Relaxed structures: R-3m LaCuO2(01-12) on P4mm BaTiO3(100)

2 cells of LaCuO2(01-12) on 3 of BaTiO3(100), with [2-1-10] along [010]; the film is strained by +3.8% and +0.1% in the plane and −1.7% along its normal. The learned potential PET-MAD placed the film on the substrate, for up to three pairs of terminations. DFT then relaxed up to 6 Å on each side of the interface, with the rest of the substrate held and the rest of the film rigid, and the same atoms of each slab alone.

The strained slab of R-3m LaCuO2(01-12) alone (12 Cu, 12 La and 24 O atoms), relaxed in r2SCAN+rVV10:
48
Lattice="3.9762 0 0 0 12.1137 0 0 0 30.24" pbc="T T F"
O 2.005 2.917 7.16
O 2.005 8.974 7.158
La 0.015 1.754 7.622
La 0.015 7.812 7.622
Cu 2.006 4.617 7.686
Cu 2.006 10.674 7.685
O 2.006 0.291 8.153
O 2.007 6.348 8.152
O 0.017 1.724 9.946
O 0.017 7.781 9.946
La 2.004 0.347 10.556
Cu 0.017 3.413 10.562
La 2.004 6.404 10.555
Cu 0.017 9.47 10.562
O 0.017 5.095 11.177
O 0.017 11.152 11.178
O 2.005 0.432 12.989
O 2.005 6.489 12.989
Cu 2.002 2.133 13.603
La 0.016 5.166 13.603
Cu 2.002 8.19 13.603
La 0.016 11.223 13.603
O 2.003 3.838 14.214
O 2.003 9.895 14.214
O 0.017 5.275 16.024
O 0.017 11.332 16.024
Cu 0.014 0.92 16.639
La 2.004 3.952 16.639
Cu 0.014 6.977 16.639
La 2.004 10.009 16.639
O 0.015 2.625 17.25
O 0.015 8.682 17.25
O 2.005 3.998 19.049
O 2.005 10.055 19.049
La 0.014 2.693 19.677
Cu 2.003 5.687 19.664
La 0.014 8.75 19.677
Cu 2.003 11.744 19.664
O 2.004 1.326 20.288
O 2.004 7.383 20.288
O 0.017 2.748 22.06
O 0.017 8.805 22.06
Cu 0.015 4.484 22.528
Cu 0.015 10.54 22.528
La 2.003 1.291 22.615
La 2.003 7.348 22.615
O 0.017 0.135 23.042
O 0.017 6.192 23.042

The interface (15 Ba, 12 Cu, 12 La, 69 O and 15 Ti atoms), relaxed in r2SCAN+rVV10:
123
Lattice="3.9762 0 0 0 12.1137 0 0 0 50.4" pbc="T T F"
O 0.096 1.929 7.159
O 2.035 3.887 7.181
O 0.096 5.967 7.159
O 2.035 7.925 7.181
O 0.096 10.005 7.159
O 2.035 11.963 7.181
Ti 1.912 2.096 7.291
Ti 1.912 6.134 7.291
Ti 1.912 10.172 7.291
Ba 3.957 0.009 9.092
Ba 3.957 4.047 9.092
Ba 3.957 8.085 9.092
O 2.011 1.966 9.172
O 2.011 6.004 9.172
O 2.011 10.042 9.172
O 0.048 1.962 11.159
Ti 1.919 2.101 11.177
O 2.007 3.935 11.162
O 0.048 6 11.159
Ti 1.919 6.139 11.177
O 2.007 7.973 11.162
O 0.048 10.038 11.159
Ti 1.919 10.177 11.177
O 2.007 12.011 11.162
Ba 0 0.013 13.145
O 1.988 1.974 13.145
Ba 0 4.051 13.145
O 1.988 6.012 13.145
Ba 0 8.088 13.145
O 1.988 10.05 13.145
O 0 1.974 15.133
Ti 1.988 2.087 15.133
O 1.988 3.953 15.133
O 0 6.012 15.133
Ti 1.988 6.125 15.133
O 1.988 7.991 15.133
O 0 10.05 15.133
Ti 1.988 10.163 15.133
O 1.988 12.029 15.133
Ba 0 0.013 17.121
O 1.988 1.974 17.121
Ba 0 4.051 17.121
O 1.988 6.012 17.121
Ba 0 8.088 17.121
O 1.988 10.05 17.121
O 0 1.974 19.109
Ti 1.988 2.087 19.109
O 1.988 3.953 19.109
O 0 6.012 19.109
Ti 1.988 6.125 19.109
O 1.988 7.991 19.109
O 0 10.05 19.109
Ti 1.988 10.163 19.109
O 1.988 12.029 19.109
O 1.99 1.963 21.038
Ba 3.973 4.072 21.052
O 1.993 6.044 21.119
Ba 3.969 8.086 21.113
O 1.994 10.02 21.119
Ba 3.971 12.106 21.059
O 0.006 2.021 22.987
Ti 1.976 2.103 23.035
O 1.994 3.992 23.039
O 1.991 12.024 23.044
O 0.025 6.013 23.153
Ti 1.945 6.086 23.161
O 1.997 7.988 23.232
O 0.031 10.038 23.154
Ti 1.939 10.152 23.169
Ba 3.966 0.119 24.866
O 1.99 2.004 24.892
Ba 3.969 3.931 24.948
O 1.997 5.851 25.118
Ba 3.96 8.049 25.09
O 2 10.188 25.169
O 0.002 0.36 27.496
O 0 6.563 27.466
La 1.988 5.371 27.728
La 1.988 11.184 27.787
Cu 0.002 2.09 27.96
O 0.001 3.871 28.224
Cu 0.002 8.153 28.241
O 0.002 9.905 28.477
O 1.989 5.382 30.12
O 1.989 11.434 30.154
Cu 1.989 1.029 30.722
La 0 4.02 30.725
Cu 1.989 7.092 30.709
La 0 10.152 30.839
O 1.989 2.708 31.362
O 1.989 8.752 31.401
O 0.001 4.084 33.199
O 0.001 10.141 33.199
La 1.988 2.761 33.813
Cu 3.974 5.786 33.814
La 1.988 8.818 33.813
Cu 3.974 11.842 33.814
O 3.975 1.434 34.425
O 3.975 7.491 34.425
O 1.989 2.871 36.235
O 1.989 8.928 36.235
La 0 1.548 36.849
Cu 1.986 4.572 36.85
La 0 7.605 36.849
Cu 1.986 10.629 36.85
O 1.987 0.22 37.461
O 1.987 6.277 37.461
O 0.001 1.593 39.26
O 0.001 7.65 39.26
La 1.986 0.289 39.887
Cu 3.975 3.283 39.875
La 1.986 6.345 39.887
Cu 3.975 9.339 39.875
O 0 4.979 40.499
O 0 11.036 40.499
O 1.989 0.344 42.271
O 1.989 6.401 42.271
Cu 1.988 2.079 42.739
Cu 1.988 8.136 42.739
La 0 4.944 42.825
La 0 11.001 42.825
O 1.989 3.788 43.253
O 1.989 9.845 43.253
